Relaxed structures from a DFT study of Y on Ga's site at the I2 stacking fault on (0001) in GaN (P63mc)

They can include metastable forms and reference structures, such as a clean host or a free molecule. Learned potentials proposed many of the starting structures, and made any amorphous part.

A guest at one site (Ga119N120Y), relaxed in r2SCAN:
240
Lattice="9.551 -5.5143 0 0 11.0286 0 -1.5918 -0.9191 25.9299" pbc="T T T"
N 4.777 -2.756 1.947
N 7.961 -2.757 1.946
N 0.001 0 1.947
N 3.184 0 1.947
N 6.368 0 1.946
N 1.593 2.757 1.947
N 4.775 2.757 1.945
N 7.96 2.758 1.947
N 0.001 5.515 1.947
N 3.184 5.515 1.946
N 6.368 5.514 1.947
N 1.592 8.273 1.946
Ga 6.369 -3.676 2.583
Ga 1.593 -0.918 2.586
Ga 4.776 -0.919 2.585
Ga 7.96 -0.919 2.583
Ga 0.001 1.838 2.586
Ga 3.184 1.838 2.586
Ga 6.367 1.838 2.583
Ga 1.593 4.595 2.585
Ga 4.776 4.595 2.583
Ga 7.96 4.596 2.585
Ga 0.001 7.353 2.583
Ga 3.184 7.353 2.583
N 6.37 -3.676 4.532
N 1.593 -0.918 4.536
N 4.777 -0.919 4.536
N 7.961 -0.92 4.532
N 0.001 1.838 4.536
N 3.184 1.838 4.536
N 6.366 1.838 4.531
N 1.593 4.596 4.536
N 4.775 4.594 4.531
N 7.959 4.595 4.536
N 0.001 7.354 4.532
N 3.184 7.354 4.531
Ga 4.777 -2.76 5.169
Ga 7.96 -2.757 5.174
Ga 0 0 5.174
Ga 3.185 0 5.174
Ga 6.371 0.001 5.169
Ga 1.593 2.758 5.174
Ga 4.776 2.757 5.174
Ga 7.959 2.755 5.169
Ga -0.001 5.517 5.169
Ga 3.186 5.517 5.169
Ga 6.365 5.515 5.169
Ga 1.593 8.272 5.174
N 4.78 -2.764 7.117
N 7.96 -2.757 7.124
N -0.002 -0.002 7.126
N 3.188 -0.002 7.126
N 6.376 0.001 7.117
N 1.593 2.761 7.126
N 4.776 2.757 7.124
N 7.956 2.75 7.117
N -0.004 5.521 7.117
N 3.189 5.521 7.117
N 6.36 5.515 7.117
N 1.593 8.272 7.124
Ga 4.79 -0.926 7.744
Ga 1.593 4.611 7.744
Ga 7.947 4.588 7.744
Ga 6.37 -3.68 7.764
Ga 1.593 -0.919 7.763
Ga 7.964 -0.919 7.764
Ga 0.001 1.838 7.763
Ga 3.185 1.838 7.763
Ga 6.366 1.835 7.764
Ga 4.772 4.595 7.764
Ga -0.001 7.357 7.764
Ga 3.186 7.357 7.764
N 6.377 -3.685 9.717
N 1.593 -0.913 9.718
N 4.81 -0.938 9.682
N 7.973 -0.922 9.717
N 0.006 1.835 9.718
N 3.179 1.835 9.718
N 6.359 1.829 9.717
N 1.593 4.634 9.682
N 4.763 4.592 9.717
N 7.926 4.576 9.682
N -0.003 7.365 9.717
N 3.188 7.365 9.717
Ga -0.042 -0.025 10.314
Ga 3.227 -0.025 10.314
Ga 1.593 2.807 10.314
Ga 4.79 -2.762 10.355
Ga 7.966 -2.761 10.36
Ga 6.379 -0.009 10.355
Ga 4.77 2.754 10.36
Ga 7.946 2.753 10.355
Ga 0.004 5.529 10.355
Ga 3.182 5.529 10.355
Ga 6.357 5.505 10.355
Ga 1.593 8.279 10.36
N -0.183 -0.106 12.237
N 3.368 -0.106 12.237
N 1.593 2.969 12.237
N 4.811 -2.784 12.31
N 7.971 -2.763 12.318
N 6.409 -0.017 12.31
N 7.925 2.731 12.31
N 4.766 2.751 12.318
N 6.328 5.498 12.31
N -0.005 5.558 12.31
N 3.19 5.558 12.31
N 1.593 8.284 12.318
Ga 7.901 -4.611 12.95
Ga 3.227 -1.881 12.95
Ga 4.835 0.904 12.95
Ga -0.015 3.735 12.95
Ga 3.2 3.735 12.95
Ga -0.042 9.148 12.95
Ga 6.379 -1.844 12.96
Y 1.592 0.919 12.965
Ga 7.96 0.919 12.964
Ga 6.357 3.67 12.96
Ga 1.593 6.446 12.96
Ga 4.776 6.434 12.964
N 7.96 -4.593 14.915
N 3.183 -1.839 14.915
N 6.367 -1.837 14.917
N 4.776 0.921 14.915
N 7.96 0.919 14.92
N -0.001 3.676 14.915
N 3.186 3.676 14.915
N 6.369 3.677 14.917
N 1.593 6.433 14.917
N 4.776 6.434 14.92
N 0.002 9.19 14.915
N 1.593 0.919 15.155
Ga 6.366 -3.675 15.564
Ga 1.593 -0.946 15.622
Ga 4.775 -0.918 15.563
Ga 7.958 -0.917 15.564
Ga 6.37 1.839 15.564
Ga -0.023 1.852 15.622
Ga 3.208 1.852 15.622
Ga 1.593 4.593 15.563
Ga 4.778 4.597 15.564
Ga 7.962 4.596 15.563
Ga 0 7.35 15.564
Ga 3.185 7.35 15.564
N 6.366 -3.676 17.516
N 4.775 -0.918 17.517
N 7.958 -0.917 17.516
N 6.37 1.839 17.516
N 1.592 4.594 17.517
N 4.778 4.597 17.516
N 7.961 4.596 17.517
N 0 7.35 17.516
N 3.185 7.35 17.516
N 1.593 -0.941 17.561
N -0.019 1.85 17.561
N 3.204 1.85 17.561
Ga 1.593 0.919 18.149
Ga 7.949 -4.598 18.173
Ga 3.192 -1.846 18.173
Ga 6.368 -1.838 18.157
Ga 4.787 0.917 18.173
Ga 7.96 0.919 18.157
Ga -0.002 3.687 18.173
Ga 3.187 3.687 18.173
Ga 6.368 3.676 18.157
Ga 1.593 6.433 18.157
Ga 4.776 6.434 18.157
Ga -0.007 9.183 18.173
N 7.955 -4.598 20.12
N 3.189 -1.84 20.12
N 6.369 -1.838 20.109
N 1.593 0.919 20.108
N 4.781 0.917 20.12
N 7.96 0.919 20.109
N 0.001 3.682 20.12
N 3.184 3.682 20.12
N 6.367 3.676 20.109
N 1.593 6.435 20.109
N 4.776 6.434 20.109
N -0.004 9.188 20.12
Ga 1.593 -0.918 20.747
Ga 0.001 1.838 20.747
Ga 3.184 1.838 20.747
Ga 6.366 -3.675 20.752
Ga 4.779 -0.921 20.756
Ga 7.958 -0.917 20.752
Ga 6.37 1.839 20.752
Ga 1.592 4.599 20.756
Ga 4.778 4.597 20.752
Ga 7.957 4.594 20.756
Ga 0 7.35 20.752
Ga 3.185 7.35 20.752
N 6.367 -3.675 22.702
N 1.592 -0.919 22.699
N 4.777 -0.919 22.704
N 7.959 -0.918 22.702
N 0 1.838 22.699
N 3.184 1.838 22.699
N 6.369 1.839 22.702
N 1.592 4.597 22.704
N 4.778 4.596 22.702
N 7.959 4.595 22.704
N 0.001 7.351 22.702
N 3.184 7.351 22.702
Ga 7.96 -4.594 23.338
Ga 3.184 -1.838 23.338
Ga 6.368 -1.838 23.341
Ga 1.592 0.919 23.337
Ga 4.776 0.92 23.338
Ga 7.96 0.919 23.341
Ga 0 3.676 23.338
Ga 3.185 3.676 23.338
Ga 6.368 3.677 23.342
Ga 1.593 6.434 23.341
Ga 4.776 6.434 23.341
Ga 0.001 9.191 23.338
N 7.96 -4.595 25.288
N 3.184 -1.838 25.288
N 6.368 -1.838 25.29
N 1.592 0.919 25.287
N 4.776 0.92 25.288
N 7.96 0.919 25.29
N 0.001 3.676 25.288
N 3.185 3.676 25.288
N 6.368 3.677 25.29
N 1.593 6.434 25.29
N 4.776 6.434 25.29
N 0.001 9.191 25.288
Ga 3.185 -3.675 25.927
Ga 6.369 -3.676 25.927
Ga -1.591 -0.919 25.927
Ga 1.592 -0.919 25.927
Ga 4.776 -0.919 25.926
Ga 0.001 1.838 25.927
Ga 3.184 1.838 25.925
Ga 6.368 1.838 25.927
Ga -1.591 4.595 25.927
Ga 1.592 4.595 25.926
Ga 4.776 4.595 25.927
Ga 0.001 7.354 25.927

A guest at one site (Ga119N120Y), relaxed in r2SCAN:
240
Lattice="9.551 -5.5143 0 0 11.0286 0 -1.5918 -0.9191 25.9299" pbc="T T T"
N 4.776 -2.757 1.938
N 7.962 -2.758 1.946
N 0 0 1.948
N 3.182 -0.002 1.946
N 6.367 0 1.94
N 1.589 2.756 1.946
N 4.775 2.757 1.938
N 7.959 2.76 1.946
N 0 5.514 1.938
N 3.184 5.514 1.94
N 6.369 5.512 1.946
N 1.592 8.274 1.946
Ga 6.366 -3.675 2.578
Ga 1.589 -0.918 2.592
Ga 4.777 -0.921 2.578
Ga 7.96 -0.917 2.578
Ga 0 1.835 2.592
Ga 3.185 1.839 2.578
Ga 6.365 1.838 2.578
Ga 1.591 4.597 2.578
Ga 4.774 4.594 2.578
Ga 7.962 4.597 2.591
Ga 0 7.351 2.578
Ga 3.186 7.352 2.578
N 6.363 -3.674 4.525
N 1.588 -0.917 4.548
N 4.779 -0.922 4.526
N 7.96 -0.915 4.526
N 0 1.834 4.548
N 3.188 1.84 4.525
N 6.363 1.836 4.526
N 1.591 4.599 4.526
N 4.772 4.592 4.526
N 7.963 4.597 4.548
N 0 7.348 4.525
N 3.188 7.351 4.526
Ga 4.774 -2.757 5.173
Ga 7.951 -2.751 5.161
Ga 0 0 5.208
Ga 3.193 0.004 5.161
Ga 6.367 0 5.169
Ga 7.958 2.746 5.161
Ga 1.601 2.763 5.161
Ga 4.777 2.758 5.173
Ga 0 5.513 5.173
Ga 3.184 5.514 5.169
Ga 6.358 5.519 5.161
Ga 1.593 8.261 5.161
N 4.774 -2.756 7.125
N 7.94 -2.742 7.105
N 3.207 0.009 7.105
N 6.367 0 7.117
N 7.955 2.732 7.105
N 1.611 2.773 7.105
N 4.777 2.758 7.125
N 0 5.512 7.125
N 3.184 5.514 7.117
N 6.344 5.523 7.105
N 1.596 8.247 7.105
N 0 0 7.196
Ga 1.648 -0.952 7.731
Ga 0 1.903 7.731
Ga 7.903 4.563 7.731
Ga 6.367 -3.676 7.763
Ga 4.786 -0.921 7.767
Ga 7.955 -0.909 7.767
Ga 3.184 1.838 7.763
Ga 6.361 1.83 7.767
Ga 1.596 4.605 7.767
Ga 4.765 4.593 7.767
Ga 3.19 7.344 7.767
Ga 0 7.352 7.763
N 1.797 -1.038 9.645
N 0 2.075 9.645
N 7.754 4.477 9.645
N 6.38 -3.683 9.721
N 4.82 -0.934 9.72
N 7.95 -0.873 9.72
N 3.171 1.831 9.721
N 6.332 1.806 9.72
N 1.602 4.641 9.72
N 4.731 4.58 9.72
N 3.219 7.321 9.72
N 0 7.366 9.721
Y 0 0 10.306
Ga 4.785 -2.763 10.361
Ga 7.939 -2.695 10.36
Ga 3.248 -0.014 10.36
Ga 6.367 0 10.376
Ga 7.915 2.709 10.36
Ga 1.612 2.819 10.36
Ga 4.766 2.751 10.361
Ga 0 5.526 10.361
Ga 3.184 5.514 10.376
Ga 6.303 5.5 10.36
Ga 1.636 8.223 10.36
N 4.774 -2.757 12.32
N 7.955 -2.757 12.322
N 3.186 0.003 12.322
N 6.367 0 12.331
N 1.596 2.757 12.322
N 4.777 2.758 12.32
N 7.961 2.753 12.322
N 0 5.513 12.32
N 3.184 5.514 12.331
N 6.365 5.517 12.322
N 1.59 8.268 12.322
N 0 0 12.512
Ga 7.943 -4.586 13.015
Ga 3.182 -1.837 12.964
Ga 6.363 -1.838 12.971
Ga 1.608 0.928 13.015
Ga 4.778 0.922 12.971
Ga 7.961 0.915 12.971
Ga 0 3.674 12.964
Ga 3.188 3.676 12.971
Ga 6.369 3.677 12.964
Ga 1.59 6.429 12.971
Ga 4.773 6.437 12.971
Ga 0 9.172 13.015
N 3.181 -1.837 14.919
N 6.363 -1.838 14.924
N 4.778 0.922 14.924
N 7.961 0.915 14.924
N 0 3.673 14.919
N 3.188 3.677 14.924
N 6.37 3.677 14.919
N 1.59 6.429 14.924
N 4.773 6.437 14.924
N 7.942 -4.586 14.959
N 1.609 0.928 14.959
N 0 9.171 14.959
Ga 6.355 -3.669 15.583
Ga 1.592 -0.919 15.575
Ga 4.773 -0.916 15.565
Ga 7.958 -0.923 15.565
Ga 0 1.838 15.575
Ga 3.196 1.845 15.583
Ga 6.371 1.839 15.565
Ga 1.593 4.591 15.565
Ga 4.778 4.598 15.565
Ga 7.959 4.595 15.575
Ga 0 7.338 15.583
Ga 3.179 7.353 15.565
N 6.362 -3.673 17.529
N 1.593 -0.92 17.524
N 4.774 -0.918 17.517
N 7.958 -0.921 17.517
N 0 1.839 17.524
N 3.189 1.841 17.529
N 6.369 1.838 17.517
N 1.592 4.593 17.517
N 4.777 4.596 17.517
N 7.958 4.595 17.524
N 0 7.346 17.529
N 3.182 7.352 17.517
Ga 7.957 -4.595 18.159
Ga 3.184 -1.839 18.159
Ga 6.366 -1.836 18.16
Ga 1.594 0.92 18.159
Ga 4.779 0.919 18.16
Ga 7.958 0.916 18.16
Ga 0 3.677 18.159
Ga 3.185 3.679 18.16
Ga 6.367 3.676 18.159
Ga 1.593 6.43 18.16
Ga 4.772 6.433 18.16
Ga 0 9.188 18.159
N 7.959 -4.595 20.109
N 3.184 -1.839 20.109
N 6.367 -1.837 20.11
N 1.592 0.919 20.109
N 4.777 0.919 20.11
N 7.958 0.918 20.11
N 0 3.677 20.109
N 3.184 3.677 20.11
N 6.367 3.676 20.109
N 1.593 6.432 20.11
N 4.774 6.433 20.11
N 0 9.19 20.109
Ga 6.367 -3.676 20.746
Ga 1.592 -0.919 20.746
Ga 4.775 -0.919 20.748
Ga 7.959 -0.919 20.749
Ga 0 1.838 20.746
Ga 3.184 1.838 20.747
Ga 6.368 1.838 20.748
Ga 1.592 4.595 20.748
Ga 4.776 4.595 20.748
Ga 7.959 4.595 20.747
Ga 0 7.352 20.746
Ga 3.184 7.352 20.749
N 6.367 -3.677 22.697
N 1.591 -0.919 22.697
N 4.775 -0.919 22.698
N 7.959 -0.919 22.698
N 0 1.838 22.697
N 3.184 1.838 22.697
N 6.368 1.838 22.698
N 1.592 4.595 22.698
N 4.776 4.595 22.698
N 7.959 4.595 22.697
N 0 7.352 22.697
N 3.184 7.352 22.698
Ga 7.959 -4.596 23.335
Ga 3.183 -1.838 23.335
Ga 6.367 -1.839 23.335
Ga 1.591 0.919 23.335
Ga 4.776 0.919 23.335
Ga 7.959 0.919 23.336
Ga 0 3.675 23.335
Ga 3.184 3.676 23.335
Ga 6.368 3.676 23.336
Ga 1.591 6.433 23.335
Ga 4.776 6.433 23.336
Ga 0 9.19 23.335
N 7.959 -4.596 25.286
N 3.183 -1.838 25.285
N 6.367 -1.84 25.285
N 1.591 0.918 25.286
N 4.777 0.919 25.285
N 7.959 0.92 25.286
N 0 3.675 25.285
N 3.185 3.677 25.285
N 6.368 3.677 25.287
N 1.591 6.434 25.285
N 4.777 6.433 25.286
N -0.001 9.191 25.286
Ga 3.184 -3.676 25.92
Ga 6.369 -3.677 25.925
Ga -1.592 -0.919 25.927
Ga 1.59 -0.92 25.925
Ga 4.775 -0.919 25.921
Ga -0.001 1.837 25.925
Ga 3.184 1.838 25.92
Ga 6.367 1.839 25.925
Ga -1.592 4.595 25.92
Ga 1.592 4.595 25.921
Ga 4.777 4.594 25.925
Ga 0 7.354 25.925

A guest at one site (Ga119N120Y), relaxed in r2SCAN:
240
Lattice="9.551 -5.5143 0 0 11.0286 0 -1.5918 -0.9191 25.9299" pbc="T T T"
Ga 4.776 -2.757 0.004
Ga 7.96 -2.757 0.003
Ga 0.001 0 0.004
Ga 3.184 0 0.001
Ga 6.369 0 0.001
Ga 1.592 2.756 0.001
Ga 4.776 2.757 -0.001
Ga 7.96 2.757 0.001
Ga 0.001 5.514 0.004
Ga 3.185 5.515 0.001
Ga 6.367 5.515 0.001
Ga 1.593 8.271 0.003
N 4.776 2.757 1.95
N 4.776 -2.757 1.952
N 7.96 -2.757 1.952
N 0.001 0 1.953
N 3.184 0 1.951
N 6.368 0 1.951
N 1.592 2.757 1.951
N 7.96 2.757 1.95
N 0 5.514 1.952
N 3.184 5.515 1.951
N 6.368 5.514 1.95
N 1.593 8.272 1.952
Ga 6.368 -3.677 2.589
Ga 1.593 -0.919 2.59
Ga 4.776 -0.919 2.589
Ga 7.96 -0.919 2.59
Ga 0.001 1.838 2.59
Ga 3.185 1.838 2.588
Ga 6.368 1.838 2.588
Ga 1.593 4.595 2.589
Ga 4.776 4.595 2.588
Ga 7.959 4.595 2.589
Ga 0 7.353 2.589
Ga 3.184 7.352 2.59
N 6.368 -3.676 4.538
N 1.592 -0.919 4.539
N 4.776 -0.919 4.539
N 7.96 -0.919 4.54
N 0.001 1.838 4.539
N 3.184 1.838 4.538
N 6.368 1.838 4.538
N 1.593 4.595 4.539
N 4.776 4.595 4.538
N 7.959 4.595 4.539
N 0.001 7.352 4.538
N 3.184 7.353 4.54
Ga 4.777 -2.757 5.176
Ga 7.959 -2.758 5.177
Ga 0 0 5.177
Ga 3.184 0 5.176
Ga 6.368 0 5.177
Ga 1.593 2.757 5.176
Ga 4.776 2.757 5.176
Ga 7.96 2.756 5.176
Ga 0.001 5.515 5.176
Ga 3.184 5.515 5.177
Ga 6.367 5.515 5.176
Ga 1.591 8.272 5.177
N 4.778 -2.756 7.125
N 7.959 -2.759 7.125
N -0.001 -0.001 7.127
N 3.184 0 7.126
N 6.37 -0.001 7.127
N 1.593 2.757 7.126
N 4.776 2.757 7.125
N 7.96 2.755 7.125
N 0.002 5.516 7.125
N 3.184 5.516 7.127
N 6.366 5.516 7.125
N 1.59 8.272 7.125
Ga 6.368 -3.676 7.769
Ga 1.592 -0.919 7.763
Ga 4.776 -0.919 7.764
Ga 7.964 -0.922 7.761
Ga 0.001 1.838 7.763
Ga 3.184 1.838 7.764
Ga 6.368 1.838 7.763
Ga 1.592 4.595 7.764
Ga 4.776 4.595 7.763
Ga 7.955 4.592 7.761
Ga 0.001 7.352 7.769
Ga 3.184 7.358 7.761
N 6.368 -3.676 9.722
N 1.591 -0.917 9.713
N 4.777 -0.917 9.713
N 7.972 -0.926 9.709
N 0.002 1.836 9.713
N 3.184 1.838 9.715
N 6.367 1.836 9.713
N 1.595 4.595 9.713
N 4.774 4.595 9.713
N 7.948 4.588 9.709
N 0.001 7.352 9.722
N 3.184 7.366 9.709
Ga -0.012 -0.008 10.334
Ga 6.381 -0.008 10.334
Ga 3.184 5.529 10.334
Ga 4.777 -2.751 10.357
Ga 7.965 -2.761 10.357
Ga 3.184 0 10.351
Ga 1.593 2.757 10.351
Ga 4.776 2.757 10.351
Ga 7.955 2.754 10.357
Ga 0.006 5.512 10.357
Ga 6.363 5.512 10.357
Ga 1.592 8.277 10.357
N 7.97 -2.766 12.312
N 4.778 -2.744 12.312
N -0.033 -0.019 12.274
N 3.184 0.006 12.308
N 6.401 -0.019 12.274
N 7.949 2.748 12.312
N 1.597 2.754 12.308
N 4.771 2.754 12.308
N 0.013 5.51 12.312
N 6.355 5.51 12.312
N 3.184 5.553 12.274
N 1.59 8.285 12.312
Ga 7.948 -4.605 12.95
Ga 6.382 -1.843 12.95
Ga 1.55 0.894 12.908
Ga 4.819 0.894 12.908
Ga 7.971 0.909 12.95
Ga 3.184 3.726 12.908
Ga 1.595 6.448 12.95
Ga 4.773 6.448 12.95
Ga -0.014 9.186 12.95
Ga 3.184 -1.829 12.958
Ga 0.009 3.671 12.958
Ga 6.36 3.671 12.958
N 1.409 0.813 14.83
N 4.96 0.813 14.83
N 3.184 3.888 14.83
N 7.918 -4.614 14.905
N 6.405 -1.865 14.905
N 3.184 -1.821 14.917
N 8.002 0.901 14.905
N 0.015 3.668 14.917
N 6.353 3.668 14.917
N 1.587 6.479 14.905
N 4.781 6.479 14.905
N -0.037 9.163 14.905
Ga 1.544 -0.959 15.546
Ga 4.824 -0.959 15.546
Ga -0.058 1.817 15.546
Ga 6.427 1.817 15.546
Ga 1.582 4.657 15.546
Ga 4.787 4.657 15.546
Ga 6.368 -3.676 15.56
Ga 7.973 -0.927 15.557
Y 3.184 1.838 15.559
Ga 7.946 4.587 15.557
Ga 0 7.352 15.56
Ga 3.184 7.368 15.557
N 6.368 -3.676 17.514
N 1.588 -0.917 17.51
N 4.78 -0.917 17.51
N 7.963 -0.921 17.512
N 0 1.833 17.51
N 6.368 1.833 17.51
N 1.596 4.598 17.51
N 4.772 4.598 17.51
N 7.957 4.594 17.512
N 0 7.352 17.514
N 3.184 7.356 17.512
N 3.184 1.838 17.743
Ga 7.956 -4.598 18.157
Ga 3.184 -1.833 18.151
Ga 6.372 -1.84 18.157
Ga 1.568 0.905 18.215
Ga 4.8 0.905 18.215
Ga 7.963 0.917 18.157
Ga 0.004 3.674 18.151
Ga 3.184 3.704 18.215
Ga 6.364 3.674 18.151
Ga 1.593 6.438 18.157
Ga 4.776 6.438 18.157
Ga -0.003 9.189 18.157
N 7.957 -4.596 20.109
N 3.184 -1.835 20.107
N 6.37 -1.84 20.109
N 7.962 0.918 20.109
N 0.003 3.675 20.107
N 6.366 3.675 20.107
N 1.592 6.436 20.109
N 4.777 6.436 20.109
N -0.001 9.189 20.109
N 1.574 0.908 20.153
N 4.795 0.908 20.153
N 3.184 3.698 20.153
Ga 6.368 -3.676 20.75
Ga 7.961 -0.92 20.749
Ga 3.184 1.838 20.743
Ga 7.959 4.595 20.749
Ga 0.001 7.352 20.75
Ga 3.184 7.354 20.749
Ga 1.589 -0.93 20.765
Ga 4.779 -0.93 20.765
Ga -0.01 1.841 20.765
Ga 6.379 1.841 20.765
Ga 1.585 4.603 20.765
Ga 4.784 4.603 20.765
N 6.368 -3.676 22.701
N 1.593 -0.924 22.712
N 4.776 -0.924 22.712
N 7.959 -0.919 22.7
N -0.004 1.841 22.712
N 3.184 1.838 22.702
N 6.373 1.841 22.712
N 1.588 4.598 22.712
N 4.781 4.598 22.712
N 7.961 4.596 22.7
N 0.001 7.352 22.701
N 3.184 7.352 22.7
Ga 7.958 -4.596 23.345
Ga 3.184 -1.842 23.348
Ga 6.37 -1.84 23.344
Ga 1.593 0.919 23.34
Ga 4.776 0.919 23.34
Ga 7.962 0.918 23.345
Ga -0.002 3.678 23.348
Ga 3.184 3.676 23.34
Ga 6.371 3.678 23.348
Ga 1.592 6.436 23.344
Ga 4.776 6.436 23.345
Ga -0.001 9.189 23.344
N 7.959 -4.596 25.294
N 3.184 -1.839 25.296
N 6.369 -1.839 25.294
N 1.592 0.919 25.291
N 4.776 0.919 25.291
N 7.961 0.918 25.294
N 0 3.677 25.296
N 3.184 3.677 25.291
N 6.369 3.677 25.296
N 1.593 6.435 25.294
N 4.776 6.435 25.294
N -0.001 9.19 25.294
